Relaxed surfaces of Al3GaO6 (Pna21)

Miller indices refer to the conventional cell with roughly a = 4.9 Å, b = 8.4 Å, c = 9.0 Å. A slab's termination, or an adsorbate's site, needn't be the most stable one. Unless it was free, the lattice is the bulk crystal's, which may come from another functional.

A (010) slab (36 Al, 12 Ga and 72 O atoms), relaxed in r2SCAN with the first 46 atoms held:
120
Lattice="4.86 0 0 0 9.0204 0 0 0 39.4531" pbc="T T F"
Al 3.296 0.078 15.282
O 0.123 3.349 15.374
O 1.674 0.893 15.523
O 3.186 5.403 15.526
O 4.737 7.859 15.676
Al 1.564 4.588 15.767
Ga 3.972 2.754 16.773
Al 3.926 6.464 16.821
O 4.098 0.907 16.885
O 2.263 3.317 16.893
O 0.735 5.695 16.939
Al 0.907 8.957 16.874
O 2.517 7.89 17.008
O 0.087 7.89 18.244
O 3.165 5.695 18.313
O 1.668 0.907 18.366
O 4.693 3.317 18.358
Al 1.495 6.464 18.431
Al 3.337 8.957 18.378
Ga 1.542 2.754 18.478
Al 3.994 4.588 19.484
O 2.307 7.859 19.575
O 4.104 0.893 19.728
O 0.756 5.403 19.725
O 2.553 3.349 19.878
Al 0.866 0.078 19.969
Al 3.365 1.954 21.022
Ga 3.318 7.265 20.975
O 1.695 1.185 21.14
Al 1.523 4.447 21.075
O 3.192 5.417 21.087
O 0.167 7.827 21.095
O 4.773 3.38 21.209
O 2.343 3.38 22.445
O 4.125 1.185 22.515
Al 0.935 1.954 22.632
Al 3.953 4.447 22.579
O 0.762 5.417 22.568
O 2.597 7.827 22.56
Ga 0.888 7.265 22.68
Al 3.296 0.078 23.686
O 0.123 3.349 23.777
O 1.674 0.893 23.927
O 3.186 5.403 23.93
O 4.737 7.859 24.08
Al 1.564 4.588 24.171
O 0.159 3.586 6.835
O 2.729 5.591 6.994
Al 1.386 4.633 7.451
Ga 4.096 2.754 8.09
O 2.318 3.232 8.346
Al 3.553 6.267 8.313
O 4.424 0.886 8.411
O 0.464 5.912 8.493
O 2.522 7.93 8.626
Al 1.027 8.96 8.741
O 4.706 3.354 9.827
O 2.967 5.626 9.888
Al 3.445 9.014 9.943
O 1.838 0.978 9.957
Ga 1.574 2.819 9.967
O 0.155 7.978 9.977
Al 1.354 6.497 10.066
Al 3.941 4.545 11.019
O 2.348 7.887 11.182
O 4.179 0.94 11.327
O 0.661 5.406 11.318
O 2.53 3.351 11.443
Al 0.906 0.081 11.624
Al 3.387 1.961 12.615
Ga 3.331 7.255 12.577
Al 1.495 4.443 12.653
O 3.155 5.413 12.665
O 0.18 7.826 12.713
O 1.73 1.189 12.761
O 4.759 3.375 12.8
O 2.334 3.386 14.034
O 4.136 1.185 14.114
Al 0.943 1.959 14.238
Al 3.939 4.448 14.164
O 0.748 5.413 14.157
O 2.606 7.82 14.164
Ga 0.9 7.255 14.293
Ga 3.96 2.744 25.16
Al 3.917 6.469 25.215
O 4.112 0.903 25.296
O 2.254 3.31 25.289
O 0.725 5.695 25.339
Al 0.921 8.959 25.289
O 2.526 7.896 25.419
O 4.68 3.316 26.74
O 3.13 5.699 26.692
O 0.101 7.885 26.653
O 1.705 0.902 26.788
Al 1.473 6.472 26.838
Al 3.366 8.953 26.8
Ga 1.529 2.745 26.876
Al 3.954 4.591 27.829
O 2.33 7.861 28.01
O 4.199 0.896 28.135
O 0.682 5.45 28.126
O 2.512 3.376 28.271
Al 0.919 0.034 28.434
Al 3.506 1.987 29.387
O 4.705 3.468 29.476
Al 1.415 4.504 29.51
O 3.022 5.488 29.496
Ga 3.286 7.33 29.486
O 1.893 1.115 29.565
O 0.154 7.865 29.626
Al 3.833 4.45 30.713
O 2.338 3.42 30.827
O 4.396 1.401 30.96
O 0.436 5.396 31.043
Al 1.307 1.757 31.14
O 2.542 7.742 31.107
Ga 0.764 7.264 31.363
Al 3.474 0.122 32.002
O 2.131 1.081 32.459
O 4.702 8.096 32.618

A (110) slab (60 Al, 20 Ga and 120 O atoms), relaxed in r2SCAN with the first 78 atoms held:
200
Lattice="9.0204 0 0 0 9.7077 0 0 0 36.4943" pbc="T T F"
O 5.671 1.421 14.071
O 7.836 4.491 14.111
Al 0.063 7.704 14.15
Ga 1.756 2.754 14.184
Al 7.066 2.819 14.2
O 5.671 6.013 14.222
O 5.641 3.686 15.326
Al 4.432 7.075 15.273
O 5.703 8.4 15.314
O 3.326 0.373 15.384
O 3.603 5.286 15.381
Ga 1.756 5.446 15.434
Al 0.063 0.515 15.5
Al 4.432 1.802 15.515
O 8.128 2.068 15.488
Al 7.066 5.429 15.498
O 8.128 6.919 15.49
O 1.131 8.627 15.476
O 1.193 3.713 15.603
O 5.703 1.178 16.684
O 3.618 2.823 16.799
Al 8.942 3.089 16.772
Al 4.574 4.376 16.787
O 5.641 5.972 16.811
O 3.618 7.679 16.797
Al 2.556 9.17 16.789
O 7.836 4.518 16.903
Ga 6.266 9.152 16.853
O 8.113 9.312 16.907
O 1.131 1.205 16.961
O 1.193 6.198 16.973
Al 8.942 7.523 17.015
Al 2.556 2.072 18.087
Ga 6.266 2.137 18.104
Al 4.574 6.894 18.138
O 1.161 8.585 18.065
O 3.326 0.4 18.176
O 1.161 3.47 18.217
O 3.603 5.221 18.225
O 8.113 2.103 18.269
O 5.671 3.854 18.278
O 7.836 6.924 18.319
Al 0.063 0.43 18.357
Ga 1.756 5.188 18.391
Al 7.066 5.252 18.407
O 5.671 8.446 18.429
O 5.703 1.126 19.521
O 5.641 6.119 19.533
Al 4.432 9.509 19.48
O 3.326 2.806 19.591
O 3.603 7.719 19.588
Ga 1.756 7.879 19.641
O 1.131 1.352 19.684
Al 0.063 2.948 19.707
Al 4.432 4.235 19.722
O 8.128 4.501 19.695
Al 7.066 7.862 19.705
O 8.128 9.353 19.697
O 1.193 6.147 19.81
O 5.703 3.611 20.891
O 3.618 0.405 21.004
Al 2.556 1.895 20.997
O 3.618 5.256 21.006
Al 8.942 5.522 20.979
Al 4.574 6.809 20.994
O 5.641 8.405 21.018
Ga 6.266 1.878 21.061
O 8.113 2.038 21.114
O 7.836 6.951 21.11
Al 8.942 0.249 21.222
O 1.131 3.638 21.168
O 1.193 8.632 21.18
O 1.161 1.311 22.272
Al 2.556 4.506 22.294
Ga 6.266 4.57 22.311
Al 4.574 9.327 22.345
O 3.326 2.833 22.383
O 1.161 5.903 22.424
O 3.252 5.296 6.945
Al 4.336 6.497 7.303
O 4.292 8.178 7.366
O 5.788 5.892 8.124
O 0.553 1.044 8.224
O 4.146 3.226 8.336
Ga 5.931 4.026 8.423
O 7.866 3.971 8.363
Al 2.693 4.519 8.438
Al 4.703 9.389 8.479
O 5.806 1.042 8.654
O 1.328 5.773 8.747
Al 8.818 2.46 8.816
O 3.428 0.497 9.449
O 1.259 3.435 9.406
Ga 1.52 0.277 9.542
Al 8.878 5.143 9.524
Al 4.545 2.047 9.695
Ga 6.3 6.836 9.673
O 3.502 5.377 9.822
O 8.085 6.749 9.831
O 5.645 8.563 9.825
O 1.243 8.236 9.852
Al 2.249 6.734 10.014
O 7.757 1.945 10.102
Al 6.822 0.431 10.176
O 5.744 3.532 10.195
O 3.57 2.86 11.148
Al 0.023 7.736 11.149
O 5.403 1.049 11.181
O 1.158 1.172 11.196
Ga 1.7 2.906 11.154
O 8.291 4.433 11.156
Al 4.482 4.609 11.158
O 5.748 5.922 11.15
O 3.363 7.629 11.213
O 8.041 9.264 11.188
Al 7.137 3.079 11.37
O 1.216 6.218 11.431
Al 4.387 9.053 11.44
Al 8.99 0.569 12.486
O 5.7 8.441 12.515
O 3.526 0.39 12.63
Al 4.511 1.922 12.606
O 5.641 3.513 12.636
O 3.634 5.238 12.636
O 7.838 2.043 12.701
O 1.216 3.718 12.713
Al 0.002 5.115 12.729
Al 2.581 6.733 12.654
Ga 6.302 6.722 12.664
O 8.134 6.856 12.673
O 1.07 8.545 12.774
O 1.17 6.158 13.884
Al 2.488 9.349 13.91
Ga 6.28 9.422 13.919
O 1.148 1.051 13.993
O 3.602 2.789 14.03
Al 4.58 4.457 13.963
O 3.315 7.692 13.995
O 8.107 9.369 14.064
O 3.597 7.663 22.431
Al 0.07 2.867 22.531
O 8.112 4.535 22.464
O 5.658 6.273 22.502
O 7.825 9.34 22.5
O 5.68 1.166 22.61
Ga 1.77 7.61 22.575
Al 6.998 7.683 22.584
O 5.58 8.487 23.721
O 3.623 0.469 23.822
Ga 1.792 0.602 23.83
Al 7.092 0.592 23.84
Al 4.512 2.209 23.766
O 5.726 3.606 23.782
O 3.327 5.282 23.794
O 8.144 2.087 23.858
O 1.131 3.811 23.859
Al 0.001 5.402 23.888
O 8.036 6.934 23.864
Al 4.48 6.756 24.008
O 1.19 8.591 23.979
O 5.726 1.106 25.063
Al 2.627 4.245 25.125
Al 8.897 7.979 25.054
O 1.238 1.402 25.344
Al 8.993 2.715 25.336
O 3.781 2.892 25.338
Ga 6.21 4.418 25.341
O 8.08 4.464 25.347
O 5.668 6.152 25.298
O 0.892 6.275 25.314
O 3.531 7.768 25.306
Al 4.533 9.296 25.346
O 7.873 9.403 25.282
O 1.234 3.793 26.299
Al 2.311 6.893 26.318
O 3.247 5.379 26.392
Al 6.759 0.59 26.481
O 5.754 8.796 26.643
O 3.575 0.575 26.663
O 8.012 1.947 26.672
O 1.135 8.469 26.669
Ga 1.79 0.488 26.821
Al 0.035 5.277 26.8
Al 4.368 2.181 26.97
O 7.938 6.827 27.046
Ga 6.031 7.047 26.952
O 5.769 3.889 27.088
O 5.838 1.552 27.747
Al 4.308 4.865 27.678
O 1.296 6.282 27.841
Al 0.193 7.643 28.016
Al 7.203 2.805 28.056
Ga 1.421 3.298 28.071
O 3.356 3.353 28.131
O 8.656 4.098 28.158
O 5.063 6.281 28.271
O 1.277 1.432 28.37
O 8.802 8.854 29.129
Al 8.846 0.827 29.192
O 7.762 2.028 29.549
